Relaxed structures from a DFT study of H2S adsorbed on fluorinated anatase TiO2(101), with 5.2 terminal F and 5.2 bridging F per nm²

They can include metastable forms and reference structures, such as a clean host or a free molecule. Learned potentials proposed many of the starting structures, and made any amorphous part.

A slab (F24H2O84STi48), relaxed in r2SCAN+rVV10 with the first 42 atoms held:
159
Lattice="11.3252 0 0 0 10.2475 0 0 0 32" pbc="T T F"
F 3.767 3.546 5.002
F 7.538 3.544 5.002
F 11.314 3.545 5
F 1.879 8.669 5.002
F 5.65 8.667 5.001
F 9.429 8.669 5.001
F 3.764 1.224 6.089
F 7.542 1.224 6.09
F 11.317 1.224 6.089
F 1.877 6.347 6.089
F 5.652 6.347 6.089
F 9.429 6.348 6.089
Ti 3.766 3.128 6.697
Ti 7.542 3.128 6.697
Ti 11.317 3.127 6.695
Ti 1.878 8.25 6.697
Ti 5.652 8.25 6.696
Ti 9.428 8.251 6.696
O 1.878 3.411 6.979
O 5.653 3.412 6.982
O 9.428 3.411 6.98
O 3.765 8.535 6.982
O 7.541 8.535 6.98
O 11.316 8.536 6.98
O 3.765 4.921 7.495
O 7.541 4.921 7.494
O 11.316 4.92 7.494
O 1.878 10.044 7.495
O 5.653 10.044 7.493
O 9.428 10.045 7.494
Ti 3.766 0.142 7.724
Ti 7.541 0.141 7.724
Ti 11.317 0.142 7.724
Ti 1.879 5.265 7.725
Ti 5.654 5.265 7.725
Ti 9.43 5.266 7.725
O 3.767 1.957 8.402
O 7.542 1.957 8.403
O 11.316 1.958 8.403
O 1.879 7.081 8.402
O 5.655 7.081 8.403
O 9.43 7.081 8.403
O 1.878 4.925 9.568
O 5.653 4.925 9.568
O 9.429 4.925 9.567
O 3.766 10.049 9.567
O 7.54 10.048 9.567
O 11.316 10.049 9.567
Ti 3.766 1.676 10.265
Ti 7.541 1.676 10.264
Ti 11.316 1.677 10.264
Ti 1.879 6.8 10.265
Ti 5.654 6.799 10.265
Ti 9.429 6.8 10.265
O 1.879 2.019 10.468
O 5.653 2.019 10.469
O 9.429 2.019 10.468
O 3.766 7.143 10.467
O 7.542 7.143 10.468
O 11.317 7.143 10.468
O 3.766 3.508 11.025
O 7.541 3.509 11.024
O 11.316 3.509 11.024
O 1.879 8.633 11.025
O 5.654 8.632 11.025
O 9.429 8.633 11.025
Ti 1.879 3.855 11.222
Ti 5.654 3.855 11.223
Ti 9.428 3.854 11.221
Ti 3.767 8.978 11.221
Ti 7.541 8.979 11.222
Ti 11.317 8.979 11.221
O 3.766 0.587 11.906
O 7.541 0.589 11.907
O 11.317 0.589 11.907
O 1.88 5.713 11.907
O 5.653 5.713 11.908
O 9.429 5.712 11.906
O 1.877 3.556 13.095
O 5.655 3.556 13.095
O 9.428 3.554 13.093
O 3.766 8.677 13.095
O 7.541 8.679 13.095
O 11.317 8.679 13.094
Ti 3.766 0.285 13.774
Ti 7.54 0.287 13.775
Ti 11.316 0.287 13.774
Ti 1.879 5.41 13.775
Ti 5.654 5.409 13.775
Ti 9.429 5.411 13.774
O 1.878 0.633 13.977
O 5.654 0.633 13.977
O 9.428 0.636 13.975
O 3.767 5.759 13.978
O 7.541 5.758 13.977
O 11.318 5.758 13.976
O 3.766 2.122 14.528
O 7.54 2.121 14.541
O 11.317 2.121 14.541
O 1.879 7.245 14.54
O 5.654 7.246 14.54
O 9.429 7.245 14.537
Ti 1.88 2.458 14.75
Ti 9.428 2.46 14.746
Ti 3.767 7.584 14.75
Ti 7.541 7.584 14.749
Ti 11.317 7.583 14.747
Ti 5.651 2.458 14.751
O 1.884 4.345 15.431
O 5.65 4.345 15.432
O 9.431 4.348 15.425
O 3.767 9.471 15.432
O 7.542 9.471 15.429
O 11.314 9.47 15.428
O 1.895 2.187 16.608
O 5.635 2.186 16.608
O 9.427 2.195 16.608
O 3.768 7.315 16.614
O 7.541 7.316 16.61
O 11.317 7.316 16.608
Ti 1.879 4.03 17.262
Ti 5.656 4.03 17.263
Ti 9.429 4.038 17.257
Ti 3.766 9.158 17.264
Ti 7.54 9.161 17.261
Ti 11.316 9.162 17.26
O 3.768 4.348 17.541
O 7.545 4.378 17.495
O 11.315 4.375 17.497
O 1.879 9.495 17.508
O 5.652 9.495 17.511
O 9.428 9.49 17.514
O 7.541 0.756 18.028
O 11.315 0.758 18.02
O 1.883 5.877 18.024
O 5.651 5.876 18.032
O 9.431 5.883 18.037
O 3.765 0.754 18.056
Ti 1.878 1.035 18.336
Ti 5.653 1.036 18.34
Ti 9.429 1.038 18.321
Ti 3.767 6.157 18.328
Ti 7.542 6.161 18.323
Ti 11.318 6.161 18.319
F 1.805 2.933 18.905
F 5.741 2.933 18.9
F 9.43 2.945 18.904
F 3.766 8.066 18.909
F 7.536 8.065 18.907
F 11.321 8.064 18.906
F 1.839 0.578 20.023
F 5.672 0.588 20.029
F 9.435 0.622 20.017
F 0.01 5.731 20.014
F 7.538 5.734 20.016
F 3.754 5.761 20.032
S 3.88 2.934 21.558
H 2.69 3.533 21.716
H 3.39 1.744 21.94

A slab (F24H2O84STi48), relaxed in r2SCAN+rVV10 with the first 42 atoms held:
159
Lattice="11.3252 0 0 0 10.2475 0 0 0 32" pbc="T T F"
F 3.767 3.546 5.002
F 7.538 3.544 5.002
F 11.314 3.545 5
F 1.879 8.669 5.002
F 5.65 8.667 5.001
F 9.429 8.669 5.001
F 3.764 1.224 6.089
F 7.542 1.224 6.09
F 11.317 1.224 6.089
F 1.877 6.347 6.089
F 5.652 6.347 6.089
F 9.429 6.348 6.089
Ti 3.766 3.128 6.697
Ti 7.542 3.128 6.697
Ti 11.317 3.127 6.695
Ti 1.878 8.25 6.697
Ti 5.652 8.25 6.696
Ti 9.428 8.251 6.696
O 1.878 3.411 6.979
O 5.653 3.412 6.982
O 9.428 3.411 6.98
O 3.765 8.535 6.982
O 7.541 8.535 6.98
O 11.316 8.536 6.98
O 3.765 4.921 7.495
O 7.541 4.921 7.494
O 11.316 4.92 7.494
O 1.878 10.044 7.495
O 5.653 10.044 7.493
O 9.428 10.045 7.494
Ti 3.766 0.142 7.724
Ti 7.541 0.141 7.724
Ti 11.317 0.142 7.724
Ti 1.879 5.265 7.725
Ti 5.654 5.265 7.725
Ti 9.43 5.266 7.725
O 3.767 1.957 8.402
O 7.542 1.957 8.403
O 11.316 1.958 8.403
O 1.879 7.081 8.402
O 5.655 7.081 8.403
O 9.43 7.081 8.403
O 1.878 4.925 9.568
O 5.653 4.925 9.568
O 9.429 4.925 9.567
O 3.766 10.049 9.567
O 7.54 10.048 9.567
O 11.316 10.049 9.567
Ti 3.766 1.676 10.265
Ti 7.541 1.676 10.264
Ti 11.316 1.676 10.264
Ti 1.879 6.8 10.265
Ti 5.654 6.799 10.265
Ti 9.429 6.8 10.265
O 1.879 2.019 10.468
O 5.654 2.019 10.469
O 9.429 2.019 10.468
O 3.766 7.143 10.467
O 7.541 7.143 10.468
O 11.317 7.143 10.468
O 3.766 3.508 11.026
O 7.541 3.509 11.024
O 11.316 3.509 11.024
O 1.879 8.633 11.025
O 5.654 8.632 11.025
O 9.429 8.633 11.025
Ti 1.879 3.855 11.223
Ti 5.654 3.855 11.223
Ti 9.429 3.854 11.22
Ti 3.766 8.979 11.221
Ti 7.541 8.979 11.222
Ti 11.317 8.979 11.221
O 3.766 0.588 11.906
O 7.541 0.589 11.907
O 11.317 0.589 11.907
O 1.88 5.713 11.907
O 5.653 5.713 11.908
O 9.429 5.712 11.906
O 1.877 3.556 13.095
O 5.655 3.556 13.096
O 9.429 3.554 13.093
O 3.766 8.678 13.096
O 7.541 8.679 13.094
O 11.317 8.679 13.094
Ti 3.766 0.285 13.775
Ti 7.541 0.287 13.774
Ti 11.317 0.287 13.774
Ti 1.879 5.41 13.775
Ti 5.654 5.409 13.775
Ti 9.429 5.412 13.774
O 1.879 0.633 13.978
O 5.654 0.633 13.978
O 9.429 0.637 13.975
O 3.766 5.76 13.978
O 7.54 5.758 13.976
O 11.318 5.758 13.976
O 3.766 2.122 14.528
O 7.54 2.121 14.542
O 11.318 2.121 14.542
O 1.879 7.246 14.54
O 5.653 7.246 14.54
O 9.429 7.245 14.537
Ti 9.429 2.461 14.745
Ti 3.766 7.585 14.749
Ti 7.541 7.583 14.748
Ti 11.317 7.583 14.748
Ti 1.881 2.458 14.751
Ti 5.652 2.457 14.752
O 1.884 4.346 15.432
O 5.649 4.346 15.432
O 9.429 4.349 15.425
O 3.766 9.472 15.433
O 7.543 9.47 15.428
O 11.315 9.47 15.428
O 1.897 2.187 16.61
O 5.635 2.187 16.61
O 9.429 2.196 16.607
O 3.766 7.316 16.614
O 7.541 7.315 16.608
O 11.317 7.315 16.608
Ti 1.879 4.029 17.262
Ti 5.654 4.029 17.262
Ti 9.429 4.038 17.257
Ti 3.766 9.159 17.265
Ti 7.541 9.162 17.261
Ti 11.317 9.162 17.261
O 3.766 4.347 17.542
O 7.543 4.377 17.496
O 11.314 4.377 17.496
O 1.88 9.495 17.511
O 5.652 9.495 17.511
O 9.429 9.487 17.514
O 7.544 0.758 18.015
O 11.314 0.758 18.015
O 1.883 5.877 18.027
O 5.65 5.877 18.028
O 9.429 5.882 18.039
O 3.766 0.752 18.068
Ti 1.878 1.034 18.341
Ti 5.654 1.034 18.342
Ti 9.429 1.038 18.317
Ti 3.766 6.159 18.325
Ti 7.54 6.161 18.32
Ti 11.318 6.161 18.32
F 1.801 2.934 18.906
F 5.731 2.934 18.907
F 9.429 2.945 18.903
F 3.767 8.066 18.909
F 7.536 8.064 18.906
F 11.322 8.064 18.906
F 1.817 0.581 20.026
F 5.716 0.58 20.026
F 9.429 0.623 20.014
F 0.009 5.731 20.014
F 7.525 5.731 20.015
F 3.765 5.764 20.03
S 3.764 2.701 21.573
H 2.801 3.634 21.634
H 4.728 3.632 21.642

A slab (F24H2O84STi48), relaxed in r2SCAN+rVV10 with the first 42 atoms held:
159
Lattice="11.3252 0 0 0 10.2475 0 0 0 32" pbc="T T F"
F 3.767 3.546 5.002
F 7.538 3.544 5.002
F 11.314 3.545 5
F 1.879 8.669 5.002
F 5.65 8.667 5.001
F 9.429 8.669 5.001
F 3.764 1.224 6.089
F 7.542 1.224 6.09
F 11.317 1.224 6.089
F 1.877 6.347 6.089
F 5.652 6.347 6.089
F 9.429 6.348 6.089
Ti 3.766 3.128 6.697
Ti 7.542 3.128 6.697
Ti 11.317 3.127 6.695
Ti 1.878 8.25 6.697
Ti 5.652 8.25 6.696
Ti 9.428 8.251 6.696
O 1.878 3.411 6.979
O 5.653 3.412 6.982
O 9.428 3.411 6.98
O 3.765 8.535 6.982
O 7.541 8.535 6.98
O 11.316 8.536 6.98
O 3.765 4.921 7.495
O 7.541 4.921 7.494
O 11.316 4.92 7.494
O 1.878 10.044 7.495
O 5.653 10.044 7.493
O 9.428 10.045 7.494
Ti 3.766 0.142 7.724
Ti 7.541 0.141 7.724
Ti 11.317 0.142 7.724
Ti 1.879 5.265 7.725
Ti 5.654 5.265 7.725
Ti 9.43 5.266 7.725
O 3.767 1.957 8.402
O 7.542 1.957 8.403
O 11.316 1.958 8.403
O 1.879 7.081 8.402
O 5.655 7.081 8.403
O 9.43 7.081 8.403
O 1.878 4.924 9.567
O 5.653 4.925 9.568
O 9.429 4.925 9.568
O 3.766 10.049 9.568
O 7.54 10.048 9.567
O 11.316 10.049 9.567
Ti 3.766 1.676 10.265
Ti 7.541 1.676 10.264
Ti 11.316 1.676 10.264
Ti 1.879 6.8 10.265
Ti 5.653 6.8 10.265
Ti 9.429 6.8 10.265
O 1.879 2.019 10.467
O 5.654 2.019 10.468
O 9.429 2.019 10.469
O 3.766 7.143 10.468
O 7.541 7.143 10.468
O 11.317 7.143 10.469
O 3.766 3.509 11.025
O 7.541 3.509 11.025
O 11.316 3.509 11.025
O 1.878 8.632 11.025
O 5.653 8.633 11.024
O 9.429 8.633 11.024
Ti 1.879 3.854 11.222
Ti 5.654 3.855 11.222
Ti 9.429 3.855 11.222
Ti 3.766 8.979 11.222
Ti 7.541 8.979 11.22
Ti 11.316 8.979 11.222
O 3.766 0.589 11.907
O 7.541 0.589 11.906
O 11.318 0.589 11.907
O 1.879 5.711 11.906
O 5.653 5.713 11.907
O 9.429 5.713 11.907
O 1.879 3.554 13.096
O 5.653 3.555 13.095
O 9.429 3.555 13.095
O 3.767 8.68 13.095
O 7.541 8.678 13.093
O 11.314 8.68 13.095
Ti 3.766 0.286 13.775
Ti 7.541 0.288 13.774
Ti 11.317 0.286 13.775
Ti 1.878 5.409 13.774
Ti 5.653 5.411 13.775
Ti 9.429 5.411 13.775
O 1.879 0.636 13.978
O 5.653 0.634 13.977
O 9.43 0.635 13.976
O 3.766 5.757 13.977
O 7.541 5.76 13.975
O 11.316 5.756 13.977
O 3.766 2.122 14.54
O 7.541 2.121 14.538
O 11.317 2.122 14.54
O 1.878 7.246 14.528
O 5.652 7.246 14.541
O 9.43 7.245 14.541
Ti 5.653 2.46 14.749
Ti 9.43 2.46 14.748
Ti 7.541 7.584 14.746
Ti 11.318 7.582 14.75
Ti 1.879 2.46 14.75
Ti 3.764 7.582 14.751
O 1.879 4.347 15.432
O 5.655 4.347 15.43
O 9.426 4.347 15.428
O 3.762 9.47 15.432
O 7.543 9.472 15.425
O 11.322 9.469 15.431
O 1.88 2.191 16.614
O 5.653 2.192 16.61
O 9.429 2.192 16.608
O 0.007 7.311 16.608
O 3.748 7.31 16.608
O 7.538 7.318 16.608
Ti 1.879 4.035 17.264
Ti 5.652 4.038 17.262
Ti 9.429 4.038 17.26
Ti 3.768 9.154 17.263
Ti 7.541 9.162 17.257
Ti 11.316 9.154 17.262
O 3.764 4.372 17.511
O 7.54 4.366 17.514
O 11.317 4.371 17.509
O 1.88 9.471 17.541
O 5.657 9.502 17.496
O 9.428 9.499 17.497
O 3.763 0.753 18.033
O 7.543 0.759 18.036
O 11.32 0.753 18.024
O 5.654 5.88 18.028
O 9.427 5.882 18.02
O 1.877 5.879 18.056
Ti 1.879 1.033 18.328
Ti 5.654 1.037 18.323
Ti 9.43 1.037 18.319
Ti 3.766 6.16 18.34
Ti 7.541 6.162 18.321
Ti 11.316 6.159 18.336
F 1.878 2.942 18.909
F 5.648 2.941 18.907
F 9.434 2.941 18.906
F 3.852 8.057 18.9
F 7.543 8.069 18.904
F 11.243 8.057 18.905
F 1.864 0.637 20.032
F 5.651 0.61 20.016
F 9.447 0.609 20.014
F 3.784 5.712 20.029
F 7.547 5.745 20.017
F 11.278 5.703 20.023
S 1.985 8.085 21.564
H 0.802 8.702 21.706
H 1.477 6.906 21.956
